Relaxed surfaces of LaAgTe2 (P21/c)

Miller indices refer to the conventional cell with roughly a = 7.5 Å, b = 8.3 Å, c = 8.0 Å, beta = 97.9°. A slab's termination, or an adsorbate's site, needn't be the most stable one. Unless it was free, the lattice is the bulk crystal's, which may come from another functional.

A (011) slab (8 Ag, 8 La and 16 Te atoms), relaxed in r2SCAN:
32
Lattice="7.4682 0 0 -0.9756 11.4328 0 0 0 25.7257" pbc="T T F"
Te 3.882 8.432 7.898
Te -0.176 10.383 8.146
Te 7.039 4.577 8.327
La 1.537 2.039 8.884
Ag 2.38 10.465 9.002
Ag 4.848 6.221 9.134
La 1.226 7.288 9.207
Te 4.678 1.412 9.311
Te 2.827 4.782 10.553
La 5.277 10.038 10.629
La 5.839 3.807 11.362
Te 6.432 7.081 11.559
Ag 3.303 0.745 11.66
Te 0.511 1.301 11.674
Te 2.226 9.215 11.837
Ag 3.723 6.933 12.296
Ag 2.77 4.5 13.43
Te 4.267 2.218 13.889
Te 5.981 10.132 14.051
Ag 3.19 10.687 14.066
Te 0.061 4.352 14.166
La 0.654 7.626 14.364
La 1.216 1.395 15.097
Te 3.665 6.651 15.173
Te 1.815 10.021 16.415
La 5.267 4.145 16.518
Ag 1.645 5.212 16.592
Ag 4.112 0.967 16.724
La 4.956 9.394 16.842
Te -0.546 6.855 17.399
Te 6.668 1.05 17.579
Te 2.611 3.001 17.828

A (11-1) slab (12 Ag, 12 La and 24 Te atoms), relaxed in r2SCAN with the first 16 atoms held:
48
Lattice="10.2429 0 0 -4.7339 10.0654 0 0 0 29.101" pbc="T T F"
Te 3.025 2.043 12.55
Ag 4.538 4.556 12.79
Ag -1.784 9.38 13.089
Te 7.162 0.409 13.163
Te 5.779 8.52 13.562
Te 0.327 4.999 13.794
La -0.17 1.766 13.864
La 2.584 7.379 14.271
La -2.584 6.122 14.83
La 4.904 1.67 15.237
Te -0.327 8.502 15.307
Te 4.464 4.982 15.539
Te 7.815 3.026 15.938
Ag 1.784 4.121 16.012
Ag 5.704 8.945 16.311
Te 1.709 1.393 16.551
Te -1.863 4.858 7.604
Te 2.536 3.72 8.361
Te 5.767 1.348 8.721
Te 5.823 8.385 8.72
Ag -1.837 7.227 8.801
La 5.381 5.066 9.071
Ag 7.902 2.895 9.406
La 2.664 0.781 9.622
La 0.273 4.957 10.294
La 3.076 9.45 10.255
Te -0.238 1.729 10.659
Te -0.304 8.267 10.788
Te 3.111 6.372 11.196
Ag -3.266 7.566 11.213
Ag 5.69 2.151 11.428
Te 7.153 4.758 11.785
Te 3.089 8.743 17.316
Ag 9.287 1.285 17.673
Ag 3.266 5.935 17.888
Te -3.111 7.13 17.905
Te 0.304 5.234 18.313
Te 4.972 1.707 18.442
La 7.167 4.052 18.847
La -0.273 8.544 18.807
La 2.07 2.655 19.479
Ag 7.075 0.541 19.695
La 4.862 8.435 20.03
Ag 1.837 6.274 20.3
Te 9.21 2.088 20.38
Te 4.42 5.116 20.381
Te -2.536 9.782 20.74
Te 1.863 8.644 21.497

A (110) slab (8 Ag, 8 La and 16 Te atoms), relaxed in r2SCAN:
32
Lattice="7.9821 0 0 0.9128 11.0855 0 0 0 26.6493" pbc="T T F"
Te 7.062 8.414 7.786
La 7.143 0.56 8.973
Te 4.908 2.966 9.178
Te 3.024 10.359 9.321
La 6.833 5.62 9.547
Ag 1.196 8.344 9.451
Te 0.912 3.163 9.604
Ag 5.477 9.083 9.919
Ag 4.11 0.787 10.806
Te 1.047 6.629 11.58
La 3.182 4.142 11.729
Te 4.937 6.962 11.685
Te 7.455 10.691 11.833
Ag 8.11 1.964 12.012
La 2.712 9.351 12.409
Te 2.709 1.305 13.24
Te 6.186 3.651 13.409
La 7.096 6.691 14.24
Ag 0.785 2.992 14.637
Te 2.352 5.35 14.816
La 5.713 0.814 14.921
Te 4.871 9.079 14.964
Te 0.778 9.413 15.07
Ag 4.785 4.169 15.844
Ag 4.33 6.958 16.73
Te 7.983 1.793 17.046
La 2.975 10.422 17.102
Ag 8.611 7.698 17.198
Te 6.783 5.683 17.329
Te 3.987 1.99 17.471
La 1.752 4.396 17.676
Te 2.746 7.628 18.863

A (112) slab (16 Ag, 16 La and 32 Te atoms), relaxed in r2SCAN with the first 24 atoms held:
64
Lattice="11.123 0 0 0.4394 14.2061 0 0 0 29.1754" pbc="T T F"
Ag 2.315 11.049 12.096
Te 1.682 3.459 12.163
Te 11.03 7.581 12.176
La 7.124 13.624 12.317
La 9.892 10.194 13.839
Te 5.547 2.032 13.98
Te 3.772 6.154 13.993
La 4.923 9.213 14.125
Ag 3.578 12.769 14.059
Te 9.839 13.471 14.137
Te 9.609 3.757 14.379
Ag 10.026 6.497 14.618
Ag 1.537 7.709 14.624
Te 1.953 10.449 14.863
Te 1.724 0.735 15.105
La 6.639 4.993 15.117
Ag 7.984 1.437 15.183
Te 7.791 8.053 15.249
Te 6.015 12.175 15.262
La 1.671 4.012 15.403
La 4.438 0.582 16.926
Ag 9.247 3.157 17.146
Te 0.533 6.626 17.066
Te 9.881 10.748 17.079
Te 3.304 10.96 7.513
Te 8.826 8.713 8.145
La 4.194 14.189 8.343
Te 0.707 0.746 8.49
Te 1.084 5.714 8.848
Ag 9.194 11.313 8.838
Te 7.138 13.11 8.926
Te 4.839 3.003 9.014
La 6.017 10.174 9.099
Ag 2.037 3.03 9.152
Ag 1.65 12.31 9.157
La 0.84 8.882 9.349
Te 8.791 1.684 10.792
La 3.73 5.526 10.814
Ag 8.578 8.103 10.845
Te 3.707 8.806 10.97
Te 10.925 11.565 10.998
La 9.937 4.64 11.125
Ag 6.541 3.133 11.426
Te 3.936 13.357 11.364
Ag 3.987 1.902 11.484
Te 6.952 5.865 11.735
La 0.399 0.442 11.884
Te 7.195 10.333 12.06
La 11.062 13.922 17.139
Te 4.365 3.767 17.269
Ag 3.284 6.259 17.4
Te 4.645 8.608 17.511
Ag 5.092 11.407 17.896
Te 7.599 0.863 17.958
La 1.646 9.657 18.073
Ag 7.821 12.336 18.219
Te 0.524 2.643 18.405
Te 7.802 5.342 18.385
La 7.814 8.611 18.393
Te 2.661 12.699 18.557
La 10.565 5.321 19.589
Te 6.639 10.963 20.299
Te 10.87 8.386 20.49
Ag 9.286 10.571 20.477
